Relaxed crystal structures

GeSiTe3 (P21/c), relaxed in r2SCAN+D4:
{"group": "P2_1/c", "cell": {"a": 9.252, "b": 11.638, "c": 7.484, "beta": 123.91}, "sites": [["Ge", "4e", 0.8939, 1.0469, 0.1686], ["Si", "4e", 0.6796, 0.7762, 0.6845], ["Te", "4e", 0.4689, 0.7807, -0.2011], ["Te", "4e", 0.7738, -0.0167, 0.7203], ["Te", "4e", 0.9572, 0.664, 0.8721]]}

SmBiTe3 (R3m), relaxed in r2SCAN+D4:
{"group": "R3m", "cell": {"a": 4.419, "c": 31.666}, "sites": [["Sm", "3a", 0, 0, 0], ["Bi", "3a", 0, 0, 0.2028], ["Te", "3a", 0, 0, 0.3854], ["Te", "3a", 0, 0, 0.604], ["Te", "3a", 0, 0, 0.8171]]}

Tb2NCl2 (P-3m1), relaxed in r2SCAN+D4:
{"group": "P-3m1", "cell": {"a": 3.6, "c": 9.266}, "sites": [["Tb", "2d", "1/3", "2/3", 0.141], ["N", "1a", 0, 0, 0], ["Cl", "2d", "1/3", "2/3", 0.6674]]}

La4Rh2Br3 (P-3m1), relaxed in r2SCAN+D4:
{"group": "P-3m1", "cell": {"a": 4.152, "c": 18.352}, "sites": [["La", "2c", 0, 0, 0.306], ["La", "2d", "1/3", "2/3", 0.1301], ["Rh", "2d", "1/3", "2/3", 0.7883], ["Br", "1a", 0, 0, 0], ["Br", "2d", "1/3", "2/3", 0.4137]]}

La4Rh2Br3 (R-3m), relaxed in r2SCAN+D4:
{"group": "R-3m", "cell": {"a": 4.153, "c": 55.086}, "sites": [["La", "6c", 0, 0, 0.102], ["La", "6c", 0, 0, 0.2899], ["Rh", "6c", 0, 0, 0.4039], ["Br", "3a", 0, 0, 0], ["Br", "6c", 0, 0, 0.1955]]}

La2RhBr2 (P-3m1), relaxed in r2SCAN+D4:
{"group": "P-3m1", "cell": {"a": 4.177, "c": 10.39}, "sites": [["La", "2d", "1/3", "2/3", 0.1586], ["Rh", "1a", 0, 0, 0], ["Br", "2d", "1/3", "2/3", 0.6521]]}
